Relaxed crystal structures

YGe64 (P-43m), relaxed in r2SCAN:
{"group": "P-43m", "cell": {"a": 11.452}, "sites": [["Y", "1a", 0, 0, 0], ["Ge", "4e", 0.1361, 0.1361, 0.1361], ["Ge", "4e", 0.258, 0.258, 0.258], ["Ge", "4e", 0.625, 0.625, 0.625], ["Ge", "4e", 0.75, 0.75, 0.75], ["Ge", "6f", 0.2608, 0, 0], ["Ge", "6g", 0.2503, 0.5, 0.5], ["Ge", "12h", 0.2506, 0.5, 0], ["Ge", "12i", 0.1265, 0.1265, 0.6225], ["Ge", "12i", 0.3769, 0.3769, 0.1237]]}

YPtGe2 (Immm), relaxed in r2SCAN:
{"group": "Immm", "cell": {"a": 4.323, "b": 8.699, "c": 16.436}, "sites": [["Y", "4g", 0, 0.2381, 0], ["Y", "4i", 0, 0, 0.2008], ["Pt", "8l", 0, 0.2474, 0.3518], ["Ge", "4i", 0, 0, 0.4275], ["Ge", "4j", 0.5, 0, 0.0739], ["Ge", "8l", 0, 0.3496, 0.2014]]}

Y2Pt3Ge5 (Cmc21), relaxed in r2SCAN:
{"group": "Cmc2_1", "cell": {"a": 4.312, "b": 24.327, "c": 6.98}, "sites": [["Y", "4a", 0, 0.0208, 0.001], ["Y", "4a", 0, 0.3259, 0], ["Pt", "4a", 0, 0.1053, 0.727], ["Pt", "4a", 0, 0.2777, 0.5402], ["Pt", "4a", 0, 0.4446, 0.7807], ["Ge", "4a", 0, 0.1011, 0.3575], ["Ge", "4a", 0, 0.2041, 0.8188], ["Ge", "4a", 0, 0.2117, 0.2337], ["Ge", "4a", 0, 0.3815, 0.4749], ["Ge", "4a", 0, 0.4521, 0.1613]]}

Y2Pt3Ge5 (Ibam), relaxed in r2SCAN:
{"group": "Ibam", "cell": {"a": 10.219, "b": 11.61, "c": 6.283}, "sites": [["Y", "8j", 0.2246, 0.3682, 0], ["Pt", "4a", 0, 0, 0.25], ["Pt", "8j", 0.1123, 0.6401, 0], ["Ge", "4b", 0.5, 0, 0.25], ["Ge", "8g", 0, 0.2266, 0.25], ["Ge", "8j", 0.1553, 0.1041, 0]]}
